Relaxed structures from a DFT study of an adlayer of Me-amd on Al-terminated RuAl(100)

They can include metastable forms and reference structures, such as a clean host or a free molecule. Learned potentials proposed many of the starting structures, and made any amorphous part.

A slab (Al48C12H27N6Ru36), relaxed in rev-vdW-DF2 with the first 48 atoms held:
129
Lattice="10.7907 0 0 -4.1503 9.9606 0 0 0 27.5" pbc="T T F"
Al 0 0 6
Al 4.15 0.83 6
Al 8.3 1.66 6
Al 1.66 2.49 6
Al 5.81 3.32 6
Al -0.83 4.15 6
Al 3.32 4.98 6
Al 7.471 5.81 6
Al 0.83 6.64 6
Al 4.98 7.471 6
Al -1.66 8.3 6
Al 2.49 9.131 6
Ru 2.075 0.415 7.496
Ru 6.225 1.245 7.496
Ru -0.415 2.075 7.496
Ru 3.735 2.905 7.496
Ru 7.886 3.735 7.496
Ru 1.245 4.565 7.496
Ru 5.395 5.395 7.496
Ru -1.245 6.225 7.496
Ru 2.905 7.056 7.496
Ru 7.055 7.886 7.496
Ru 0.415 8.716 7.496
Ru 4.565 9.546 7.496
Al 0 0 8.993
Al 4.15 0.83 8.993
Al 8.3 1.66 8.993
Al 1.66 2.49 8.993
Al 5.81 3.32 8.993
Al -0.83 4.15 8.993
Al 3.32 4.98 8.993
Al 7.471 5.81 8.993
Al 0.83 6.64 8.993
Al 4.98 7.471 8.993
Al -1.66 8.3 8.993
Al 2.49 9.131 8.993
Ru 2.075 0.415 10.489
Ru 6.225 1.245 10.489
Ru -0.415 2.075 10.489
Ru 3.735 2.905 10.489
Ru 7.886 3.735 10.489
Ru 1.245 4.565 10.489
Ru 5.395 5.395 10.489
Ru -1.245 6.225 10.489
Ru 2.905 7.056 10.489
Ru 7.055 7.886 10.489
Ru 0.415 8.716 10.489
Ru 4.565 9.546 10.489
Al 4.149 0.83 12.016
Al 8.291 1.656 11.976
Al 1.674 2.48 11.971
Al 5.801 3.311 11.975
Al -0.833 4.152 11.959
Al 3.33 4.98 11.99
Al 7.469 5.812 11.978
Al 0.829 6.652 11.978
Al 4.978 7.472 11.972
Al -1.655 8.313 11.977
Al 2.484 9.134 11.987
Al -4.145 9.951 11.991
Ru 6.246 1.229 13.538
Ru -0.427 2.051 13.482
Ru 7.896 3.717 13.518
Ru 1.262 4.584 13.482
Ru 5.377 5.39 13.527
Ru -1.224 6.222 13.518
Ru 2.878 7.072 13.529
Ru 7.054 7.905 13.53
Ru 0.438 8.705 13.546
Ru 4.54 9.563 13.529
Ru 2.076 0.423 13.575
Ru 3.727 2.903 13.572
Al -0.799 4.128 14.744
Al 4.959 7.482 14.736
Al 1.616 2.517 14.758
Al 5.816 3.3 14.753
Al 7.474 5.808 14.769
Al -1.639 8.303 14.757
Al 10.739 0.022 14.948
Al 3.281 5.021 14.945
Al 4.204 0.801 14.963
Al 8.337 1.643 14.951
Al 0.858 6.612 14.955
Al 2.463 9.151 14.97
N 10.472 0.132 16.9
N 4.441 0.676 16.923
N 8.701 1.674 16.904
N 3.078 5.224 16.896
N 0.958 6.235 16.905
N 2.227 9.304 16.929
H 2.998 2.177 17.093
H 6.932 2.758 17.133
H 5.147 5.011 17.056
H -0.788 7.359 17.127
H 7.339 8.279 17.068
H 4.107 8.412 17.081
C 9.676 1.009 17.537
C 1.956 5.603 17.535
C 1.228 9.924 17.572
C 3.49 1.429 17.735
C 7.85 2.548 17.705
C 4.266 4.977 17.716
C -0.202 6.625 17.703
C 3.261 8.67 17.738
C -3.768 9.107 17.723
H 8.321 3.526 17.925
H -0.88 5.776 17.918
H 2.699 0.795 18.172
H 4.265 3.994 18.217
H 2.918 7.735 18.212
H -2.862 9.499 18.219
H 4.407 5.757 18.487
H 6.368 8.676 18.502
H 3.653 9.338 18.523
H 3.979 1.974 18.561
H 7.546 2.086 18.66
H 0.078 7.099 18.658
C 9.917 1.284 19.008
C 1.796 5.263 19.005
C 1.14 9.826 19.083
H -0.954 2.363 19.206
H 0.789 4.86 19.186
H 0.125 0.956 19.315
H 2.526 4.512 19.323
H 0.094 9.777 19.411
H 1.656 8.939 19.463
H 5.743 0.747 19.569
H 9.184 0.781 19.66
H 1.911 6.144 19.659

A slab (Al48C12H27N6Ru36), relaxed in rev-vdW-DF2 with the first 48 atoms held:
129
Lattice="10.7907 0 0 -4.1503 9.9606 0 0 0 27.5" pbc="T T F"
Al 0 0 6
Al 4.15 0.83 6
Al 8.3 1.66 6
Al 1.66 2.49 6
Al 5.81 3.32 6
Al -0.83 4.15 6
Al 3.32 4.98 6
Al 7.471 5.81 6
Al 0.83 6.64 6
Al 4.98 7.471 6
Al -1.66 8.3 6
Al 2.49 9.131 6
Ru 2.075 0.415 7.496
Ru 6.225 1.245 7.496
Ru -0.415 2.075 7.496
Ru 3.735 2.905 7.496
Ru 7.886 3.735 7.496
Ru 1.245 4.565 7.496
Ru 5.395 5.395 7.496
Ru -1.245 6.225 7.496
Ru 2.905 7.056 7.496
Ru 7.055 7.886 7.496
Ru 0.415 8.716 7.496
Ru 4.565 9.546 7.496
Al 0 0 8.993
Al 4.15 0.83 8.993
Al 8.3 1.66 8.993
Al 1.66 2.49 8.993
Al 5.81 3.32 8.993
Al -0.83 4.15 8.993
Al 3.32 4.98 8.993
Al 7.471 5.81 8.993
Al 0.83 6.64 8.993
Al 4.98 7.471 8.993
Al -1.66 8.3 8.993
Al 2.49 9.131 8.993
Ru 2.075 0.415 10.489
Ru 6.225 1.245 10.489
Ru -0.415 2.075 10.489
Ru 3.735 2.905 10.489
Ru 7.886 3.735 10.489
Ru 1.245 4.565 10.489
Ru 5.395 5.395 10.489
Ru -1.245 6.225 10.489
Ru 2.905 7.056 10.489
Ru 7.055 7.886 10.489
Ru 0.415 8.716 10.489
Ru 4.565 9.546 10.489
Al 10.785 0.004 11.987
Al 4.155 0.821 11.99
Al 8.299 1.661 12.016
Al 1.65 2.486 11.977
Al 5.825 3.311 11.971
Al -0.84 4.141 11.976
Al 3.318 4.982 11.959
Al 7.481 5.809 11.991
Al 0.827 6.642 11.978
Al 4.981 7.48 11.976
Al -1.662 8.302 11.972
Al 2.495 9.143 11.975
Ru 2.05 0.433 13.528
Ru -0.397 2.057 13.545
Ru 3.724 2.882 13.482
Ru 1.256 4.547 13.518
Ru 5.413 5.415 13.482
Ru -1.264 6.219 13.53
Ru 2.926 7.052 13.518
Ru 7.03 7.901 13.528
Ru 0.413 8.735 13.528
Ru 4.588 9.533 13.538
Ru 6.225 1.253 13.574
Ru 7.878 3.731 13.575
Al 3.352 4.96 14.744
Al -1.679 8.316 14.737
Al 5.768 3.35 14.758
Al -0.824 4.129 14.756
Al 0.834 6.638 14.77
Al 2.511 9.133 14.754
Al 4.096 0.852 14.946
Al 7.43 5.849 14.948
Al 10.762 0.017 14.968
Al 8.349 1.621 14.964
Al 1.695 2.475 14.952
Al 5.01 7.443 14.951
N 10.532 0.171 16.927
N 3.83 0.967 16.898
N 8.559 1.449 16.924
N 2.071 2.523 16.903
N 7.225 6.052 16.9
N 5.12 7.093 16.904
H 6.626 2.223 17.096
H 0.33 3.652 17.133
H -1.501 5.811 17.069
H 3.439 8.308 17.134
H -2.864 8.738 17.075
H 0.689 9.11 17.063
C 3.043 1.853 17.535
C 6.109 6.448 17.536
C 9.575 0.854 17.572
C 7.503 2.043 17.739
C 1.248 3.43 17.699
C -2.386 5.786 17.724
C 3.984 7.539 17.704
C -3.427 9.418 17.735
C 0.371 9.934 17.721
H 1.743 4.401 17.895
H 3.262 6.727 17.92
H 1.455 0.132 18.211
H 5.422 0.361 18.226
H 7.794 3.012 18.182
H 8.391 4.8 18.223
H -2.24 6.559 18.501
H 6.898 8.797 18.518
H -0.293 9.499 18.49
H 7.181 1.381 18.56
H 0.944 2.992 18.664
H 4.292 7.995 18.661
C 3.294 2.134 19.004
C 5.945 6.116 19.007
C 9.63 0.966 19.084
H 3.246 3.217 19.191
H 4.919 5.771 19.201
H 4.281 1.777 19.314
H 6.634 5.322 19.313
H 9.281 1.952 19.416
H -0.146 0.819 19.467
H 8.981 0.214 19.565
H 2.544 1.661 19.66
H 6.122 6.986 19.661

A slab (Al48C16H36N8Ru36), relaxed in rev-vdW-DF2 with the first 48 atoms held:
144
Lattice="10.7907 0 0 -4.1503 9.9606 0 0 0 27.5" pbc="T T F"
Al 0 0 6
Al 4.15 0.83 6
Al 8.3 1.66 6
Al 1.66 2.49 6
Al 5.81 3.32 6
Al -0.83 4.15 6
Al 3.32 4.98 6
Al 7.471 5.81 6
Al 0.83 6.64 6
Al 4.98 7.471 6
Al -1.66 8.3 6
Al 2.49 9.131 6
Ru 2.075 0.415 7.496
Ru 6.225 1.245 7.496
Ru -0.415 2.075 7.496
Ru 3.735 2.905 7.496
Ru 7.886 3.735 7.496
Ru 1.245 4.565 7.496
Ru 5.395 5.395 7.496
Ru -1.245 6.225 7.496
Ru 2.905 7.056 7.496
Ru 7.055 7.886 7.496
Ru 0.415 8.716 7.496
Ru 4.565 9.546 7.496
Al 0 0 8.993
Al 4.15 0.83 8.993
Al 8.3 1.66 8.993
Al 1.66 2.49 8.993
Al 5.81 3.32 8.993
Al -0.83 4.15 8.993
Al 3.32 4.98 8.993
Al 7.471 5.81 8.993
Al 0.83 6.64 8.993
Al 4.98 7.471 8.993
Al -1.66 8.3 8.993
Al 2.49 9.131 8.993
Ru 2.075 0.415 10.489
Ru 6.225 1.245 10.489
Ru -0.415 2.075 10.489
Ru 3.735 2.905 10.489
Ru 7.886 3.735 10.489
Ru 1.245 4.565 10.489
Ru 5.395 5.395 10.489
Ru -1.245 6.225 10.489
Ru 2.905 7.056 10.489
Ru 7.055 7.886 10.489
Ru 0.415 8.716 10.489
Ru 4.565 9.546 10.489
Al 10.775 0.01 11.979
Al 4.151 0.83 11.969
Al 8.318 1.648 12.008
Al 1.643 2.502 12.008
Al 5.809 3.321 11.97
Al -0.815 4.14 11.978
Al 3.305 4.99 11.979
Al 7.472 5.81 11.97
Al 0.849 6.63 12.008
Al 4.964 7.483 12.008
Al -1.661 8.301 11.969
Al 2.505 9.12 11.979
Ru 2.093 0.413 13.499
Ru 6.215 1.26 13.499
Ru 3.746 2.889 13.495
Ru 7.866 3.738 13.495
Ru 5.414 5.393 13.499
Ru -1.253 6.242 13.499
Ru 7.067 7.87 13.494
Ru 0.396 8.72 13.495
Ru -0.415 2.074 13.592
Ru 1.244 4.567 13.591
Ru 2.908 7.055 13.593
Ru 4.564 9.546 13.594
Al -0.869 4.172 14.743
Al 3.355 4.952 14.744
Al 2.451 9.151 14.745
Al -4.115 9.933 14.744
Al 4.134 0.838 14.895
Al 5.824 3.309 14.892
Al 7.458 5.818 14.89
Al -1.647 8.29 14.893
Al 8.225 1.713 14.968
Al 1.735 2.444 14.964
Al 0.759 6.696 14.966
Al 5.062 7.423 14.969
N 3.987 0.946 16.857
N 7.926 1.934 16.931
N 2.05 2.26 16.927
N 5.969 3.218 16.854
N 7.322 5.913 16.851
N 0.468 6.925 16.928
N 5.391 7.235 16.932
N -1.496 8.199 16.854
H 6.012 0.468 16.972
H 4.789 4.932 16.984
H -1.431 5.491 16.988
H -2.706 9.89 16.978
H 9.795 1.039 17.18
H 0.52 3.66 17.169
H 2.357 6.074 17.175
H 3.862 8.632 17.186
C 5.089 0.288 17.546
C 3.031 1.566 17.547
C 6.908 2.578 17.549
H 3.962 3.46 17.479
C 4.924 3.982 17.523
H 8.322 4.149 17.457
C 8.428 5.238 17.517
C 6.37 6.531 17.548
C -0.558 7.553 17.546
C -2.531 8.96 17.54
H -3.484 8.421 17.557
H 0.8 9.163 17.583
C 8.976 1.43 17.803
C 1.186 3.046 17.796
C 1.528 6.44 17.8
C 4.53 8.016 17.808
H 9.393 2.223 18.447
H 1.764 3.729 18.442
H 1.924 7.241 18.448
H 8.637 0.615 18.463
H 0.553 2.428 18.453
H 1.209 5.613 18.454
H 3.901 7.395 18.465
H 5.111 8.696 18.454
H 5.264 0.661 18.562
H 5.147 4.233 18.567
H -2.226 5.527 18.567
H -2.265 9.248 18.565
C 3.02 1.519 19.066
C 6.876 2.558 19.068
C 6.352 6.467 19.066
C -0.617 7.503 19.064
H 1.994 1.45 19.448
H 5.323 6.382 19.438
H -0.276 6.528 19.434
H -1.631 7.664 19.441
H 3.577 0.662 19.457
H 7.183 1.577 19.452
H 3.459 2.434 19.497
H 5.881 2.772 19.467
H 7.578 3.297 19.49
H 6.913 5.612 19.451
H 6.776 7.382 19.512
H 0.04 8.264 19.519

A slab (Al48C16H36N8Ru36), relaxed in rev-vdW-DF2 with the first 48 atoms held:
144
Lattice="10.7907 0 0 -4.1503 9.9606 0 0 0 27.5" pbc="T T F"
Al 0 0 6
Al 4.15 0.83 6
Al 8.3 1.66 6
Al 1.66 2.49 6
Al 5.81 3.32 6
Al -0.83 4.15 6
Al 3.32 4.98 6
Al 7.471 5.81 6
Al 0.83 6.64 6
Al 4.98 7.471 6
Al -1.66 8.3 6
Al 2.49 9.131 6
Ru 2.075 0.415 7.496
Ru 6.225 1.245 7.496
Ru -0.415 2.075 7.496
Ru 3.735 2.905 7.496
Ru 7.886 3.735 7.496
Ru 1.245 4.565 7.496
Ru 5.395 5.395 7.496
Ru -1.245 6.225 7.496
Ru 2.905 7.056 7.496
Ru 7.055 7.886 7.496
Ru 0.415 8.716 7.496
Ru 4.565 9.546 7.496
Al 0 0 8.993
Al 4.15 0.83 8.993
Al 8.3 1.66 8.993
Al 1.66 2.49 8.993
Al 5.81 3.32 8.993
Al -0.83 4.15 8.993
Al 3.32 4.98 8.993
Al 7.471 5.81 8.993
Al 0.83 6.64 8.993
Al 4.98 7.471 8.993
Al -1.66 8.3 8.993
Al 2.49 9.131 8.993
Ru 2.075 0.415 10.489
Ru 6.225 1.245 10.489
Ru -0.415 2.075 10.489
Ru 3.735 2.905 10.489
Ru 7.886 3.735 10.489
Ru 1.245 4.565 10.489
Ru 5.395 5.395 10.489
Ru -1.245 6.225 10.489
Ru 2.905 7.056 10.489
Ru 7.055 7.886 10.489
Ru 0.415 8.716 10.489
Ru 4.565 9.546 10.489
Al 10.788 0 11.969
Al 4.163 0.813 12.008
Al 8.28 1.669 12.007
Al 1.657 2.491 11.97
Al 5.824 3.31 11.976
Al -0.843 4.16 11.978
Al 3.322 4.978 11.97
Al 7.492 5.803 12.008
Al 0.815 6.652 12.008
Al 4.981 7.472 11.969
Al -1.644 8.289 11.98
Al 2.475 9.14 11.979
Ru 2.055 0.427 13.495
Ru -0.411 2.056 13.499
Ru 3.716 2.9 13.497
Ru 1.264 4.564 13.498
Ru 5.391 5.414 13.494
Ru 2.919 7.04 13.498
Ru 7.037 7.896 13.499
Ru 4.583 9.539 13.498
Ru 6.216 1.241 13.589
Ru 7.885 3.737 13.583
Ru -1.236 6.228 13.595
Ru 0.415 8.71 13.597
Al 5.775 3.345 14.733
Al -0.794 4.125 14.74
Al 2.525 9.104 14.748
Al -1.696 8.326 14.752
Al 10.766 0.016 14.912
Al 1.668 2.481 14.884
Al 3.315 4.985 14.879
Al 5 7.458 14.9
Al 4.058 0.869 14.97
Al 8.356 1.615 14.951
Al 7.409 5.864 14.955
Al 0.925 6.586 14.984
N 1.793 2.393 16.843
N 3.217 5.059 16.843
N 10.572 0.135 16.876
N 3.7 1.038 16.931
N 8.604 1.407 16.913
N 7.128 6.063 16.918
N 5.182 7.361 16.859
H -0.244 2.802 17.012
N 1.274 6.36 16.95
H -3.051 8.488 17.003
H 3.921 9.012 16.967
H 6.687 2.2 17.131
H 4.272 3.265 17.089
H 5.268 4.713 17.114
H -1.86 5.043 17.163
H -0.499 7.422 17.241
H 1.053 9.579 17.198
H 0.788 4.178 17.367
C 4.305 4.303 17.445
C 9.632 0.805 17.546
C 2.743 1.776 17.543
C 0.698 3.094 17.498
C 6.099 6.674 17.542
C 2.28 5.68 17.556
C 4.173 8.129 17.574
C -3.383 9.332 17.627
H 3.243 7.566 17.715
C 4.544 0.249 17.814
C 7.525 1.878 17.768
C 8.1 5.413 17.783
C 0.277 6.927 17.845
H -2.492 9.922 17.87
H 7.677 4.548 18.322
H 7.155 1.078 18.431
H 7.812 2.728 18.408
H 5.182 0.86 18.473
H 4.306 4.281 18.543
H -2.275 6.101 18.537
H -0.219 6.158 18.462
H 0.698 7.678 18.534
H -0.203 9.542 18.46
H 0.597 2.869 18.567
H 4.516 8.491 18.552
H 7.003 8.91 18.556
C 9.707 0.926 19.059
C 2.81 1.911 19.056
C 2.274 5.643 19.075
C 5.992 6.531 19.05
H 6.189 5.493 19.349
H -0.073 0.736 19.434
H 9.416 1.937 19.373
H 3.852 2.033 19.379
H 2.249 2.776 19.418
H 1.369 5.139 19.445
H 5 6.8 19.421
H 3.138 5.128 19.497
H 2.257 6.662 19.491
H 9.021 0.23 19.568
H 2.424 1.016 19.57
H 6.735 7.152 19.577

A slab (Al48C16H36N8Ru36), relaxed in rev-vdW-DF2 with the first 48 atoms held:
144
Lattice="10.7907 0 0 -4.1503 9.9606 0 0 0 27.5" pbc="T T F"
Al 0 0 6
Al 4.15 0.83 6
Al 8.3 1.66 6
Al 1.66 2.49 6
Al 5.81 3.32 6
Al -0.83 4.15 6
Al 3.32 4.98 6
Al 7.471 5.81 6
Al 0.83 6.64 6
Al 4.98 7.471 6
Al -1.66 8.3 6
Al 2.49 9.131 6
Ru 2.075 0.415 7.496
Ru 6.225 1.245 7.496
Ru -0.415 2.075 7.496
Ru 3.735 2.905 7.496
Ru 7.886 3.735 7.496
Ru 1.245 4.565 7.496
Ru 5.395 5.395 7.496
Ru -1.245 6.225 7.496
Ru 2.905 7.056 7.496
Ru 7.055 7.886 7.496
Ru 0.415 8.716 7.496
Ru 4.565 9.546 7.496
Al 0 0 8.993
Al 4.15 0.83 8.993
Al 8.3 1.66 8.993
Al 1.66 2.49 8.993
Al 5.81 3.32 8.993
Al -0.83 4.15 8.993
Al 3.32 4.98 8.993
Al 7.471 5.81 8.993
Al 0.83 6.64 8.993
Al 4.98 7.471 8.993
Al -1.66 8.3 8.993
Al 2.49 9.131 8.993
Ru 2.075 0.415 10.489
Ru 6.225 1.245 10.489
Ru -0.415 2.075 10.489
Ru 3.735 2.905 10.489
Ru 7.886 3.735 10.489
Ru 1.245 4.565 10.489
Ru 5.395 5.395 10.489
Ru -1.245 6.225 10.489
Ru 2.905 7.056 10.489
Ru 7.055 7.886 10.489
Ru 0.415 8.716 10.489
Ru 4.565 9.546 10.489
Al 4.165 0.817 12.008
Al 8.279 1.667 12.008
Al 1.658 2.492 11.97
Al 5.824 3.31 11.978
Al -0.844 4.16 11.976
Al 3.322 4.979 11.97
Al 7.491 5.801 12.007
Al 0.816 6.657 12.008
Al 4.983 7.47 11.969
Al -1.645 8.291 11.98
Al 2.474 9.141 11.98
Al 6.64 9.959 11.969
Ru 2.061 0.429 13.498
Ru -0.411 2.056 13.495
Ru 3.716 2.905 13.498
Ru 1.264 4.569 13.497
Ru 5.39 5.414 13.498
Ru 2.924 7.043 13.495
Ru 7.037 7.891 13.498
Ru 4.582 9.536 13.499
Ru 6.216 1.242 13.596
Ru 7.885 3.733 13.584
Ru -1.236 6.229 13.591
Ru 0.415 8.72 13.598
Al 5.773 3.345 14.74
Al -0.796 4.124 14.734
Al -1.696 8.326 14.749
Al 2.526 9.104 14.752
Al 10.77 0.012 14.9
Al 1.665 2.484 14.88
Al 3.312 4.988 14.884
Al 5.003 7.455 14.911
Al 4.055 0.883 14.984
Al 8.362 1.607 14.957
Al 7.412 5.856 14.953
Al 0.922 6.599 14.971
N 1.763 2.408 16.843
N 3.188 5.073 16.842
N 10.589 0.106 16.859
N 3.703 1.103 16.949
N 8.642 1.403 16.919
N 7.155 6.06 16.915
N 1.279 6.423 16.932
N 5.192 7.337 16.874
H 5.224 4.659 17.012
H -3.098 8.41 16.965
H 3.885 8.955 16.998
H -0.288 2.747 17.145
H 0.7 4.198 17.066
H -1.733 5.234 17.139
H 5.474 0.038 17.24
H 6.832 2.409 17.166
H -0.242 7.823 17.201
C 0.679 3.168 17.448
H 4.187 3.284 17.366
C 9.67 0.789 17.543
C 4.281 4.368 17.498
C 2.237 5.687 17.543
C 6.128 6.665 17.547
C 2.695 1.779 17.556
C 4.201 8.102 17.619
C -3.343 9.295 17.572
H -2.411 9.854 17.709
C 4.693 0.523 17.844
C 7.659 2.033 17.786
C 8.219 5.562 17.773
C 0.418 7.193 17.817
H 3.302 7.516 17.843
H 8.072 2.888 18.347
H 7.912 4.707 18.398
H 5.181 1.282 18.479
H 7.24 1.327 18.523
H 0.702 3.221 18.544
H -2.194 6.346 18.452
H -0.222 6.567 18.46
H 0.999 7.858 18.478
H 0.115 9.721 18.517
H 4.383 4.592 18.567
H 4.595 8.512 18.558
H -3.685 8.934 18.55
C 9.772 0.927 19.052
C 2.69 1.801 19.075
C 2.175 5.554 19.057
C 6.049 6.544 19.059
H 9.589 1.968 19.349
H -0.032 0.643 19.427
H 2.728 4.682 19.416
H 1.135 5.446 19.388
H 6.336 5.533 19.377
H 5.04 6.739 19.433
H 2.751 0.782 19.482
H 1.8 2.271 19.497
H 3.571 2.342 19.456
H 9.017 0.318 19.575
H 2.577 6.446 19.567
H 6.738 7.238 19.568

A slab (Al48C16H36N8Ru36), relaxed in rev-vdW-DF2 with the first 48 atoms held:
144
Lattice="10.7907 0 0 -4.1503 9.9606 0 0 0 27.5" pbc="T T F"
Al 0 0 6
Al 4.15 0.83 6
Al 8.3 1.66 6
Al 1.66 2.49 6
Al 5.81 3.32 6
Al -0.83 4.15 6
Al 3.32 4.98 6
Al 7.471 5.81 6
Al 0.83 6.64 6
Al 4.98 7.471 6
Al -1.66 8.3 6
Al 2.49 9.131 6
Ru 2.075 0.415 7.496
Ru 6.225 1.245 7.496
Ru -0.415 2.075 7.496
Ru 3.735 2.905 7.496
Ru 7.886 3.735 7.496
Ru 1.245 4.565 7.496
Ru 5.395 5.395 7.496
Ru -1.245 6.225 7.496
Ru 2.905 7.056 7.496
Ru 7.055 7.886 7.496
Ru 0.415 8.716 7.496
Ru 4.565 9.546 7.496
Al 0 0 8.993
Al 4.15 0.83 8.993
Al 8.3 1.66 8.993
Al 1.66 2.49 8.993
Al 5.81 3.32 8.993
Al -0.83 4.15 8.993
Al 3.32 4.98 8.993
Al 7.471 5.81 8.993
Al 0.83 6.64 8.993
Al 4.98 7.471 8.993
Al -1.66 8.3 8.993
Al 2.49 9.131 8.993
Ru 2.075 0.415 10.489
Ru 6.225 1.245 10.489
Ru -0.415 2.075 10.489
Ru 3.735 2.905 10.489
Ru 7.886 3.735 10.489
Ru 1.245 4.565 10.489
Ru 5.395 5.395 10.489
Ru -1.245 6.225 10.489
Ru 2.905 7.056 10.489
Ru 7.055 7.886 10.489
Ru 0.415 8.716 10.489
Ru 4.565 9.546 10.489
Al 10.775 0.009 11.979
Al 4.151 0.829 11.969
Al 8.319 1.648 12.008
Al 1.642 2.502 12.008
Al 5.809 3.32 11.969
Al -0.815 4.139 11.979
Al 3.304 4.99 11.979
Al 7.471 5.809 11.969
Al 0.848 6.629 12.008
Al 4.962 7.483 12.008
Al -1.661 8.301 11.969
Al 2.505 9.12 11.979
Ru 2.093 0.412 13.498
Ru 6.216 1.26 13.498
Ru 3.745 2.888 13.495
Ru 7.866 3.738 13.495
Ru 5.413 5.393 13.498
Ru -1.254 6.241 13.498
Ru 7.066 7.869 13.495
Ru 0.395 8.718 13.495
Ru -0.414 2.074 13.594
Ru 1.243 4.566 13.593
Ru 2.906 7.054 13.594
Ru 4.563 9.546 13.594
Al -0.87 4.171 14.744
Al 3.355 4.951 14.744
Al 2.45 9.151 14.744
Al -4.116 9.932 14.744
Al 4.135 0.837 14.892
Al 5.822 3.309 14.891
Al 7.456 5.817 14.891
Al -1.648 8.289 14.892
Al 8.225 1.714 14.968
Al 1.738 2.441 14.968
Al 0.755 6.694 14.967
Al 5.059 7.421 14.968
N 3.997 0.935 16.853
N 7.919 1.933 16.931
N 2.057 2.244 16.93
N 5.965 3.22 16.852
N 7.318 5.915 16.852
N 0.451 6.912 16.93
N 5.379 7.225 16.931
N -1.503 8.199 16.853
H 6.028 0.484 16.973
H 4.769 4.922 16.974
H -1.442 5.464 16.974
H -2.703 9.899 16.973
H 9.772 1.006 17.186
H 0.489 3.597 17.185
H 2.305 5.989 17.184
H 3.814 8.581 17.185
C 5.102 0.267 17.528
C 3.041 1.549 17.548
C 6.899 2.574 17.548
H 3.965 3.451 17.51
C 4.923 3.983 17.526
H 8.3 4.158 17.514
C 8.423 5.247 17.527
C 6.362 6.529 17.548
C -0.569 7.553 17.548
H -3.501 8.429 17.52
C -2.544 8.962 17.529
H 0.828 9.139 17.516
C 8.951 1.399 17.807
C 1.166 2.991 17.806
C 1.484 6.379 17.805
C 4.49 7.974 17.806
H 8.591 0.576 18.445
H 0.545 2.342 18.444
H 1.126 5.556 18.444
H 3.867 7.326 18.445
H 9.371 2.173 18.471
H 1.719 3.676 18.471
H 1.903 7.154 18.47
H 5.045 8.658 18.471
H 5.261 0.598 18.561
H 5.164 4.254 18.561
H -2.21 5.577 18.561
H -2.298 9.238 18.561
C 3.03 1.495 19.066
C 6.853 2.542 19.066
C 6.35 6.472 19.066
C -0.616 7.52 19.066
H 2.005 1.407 19.447
H 7.165 1.562 19.447
H 5.324 6.386 19.446
H -0.3 6.541 19.447
H 3.6 0.647 19.455
H 3.451 2.417 19.502
H 5.851 2.742 19.454
H 7.541 3.285 19.503
H 6.917 5.622 19.453
H 6.774 7.392 19.504
H -1.619 7.717 19.454
H 0.07 8.266 19.503
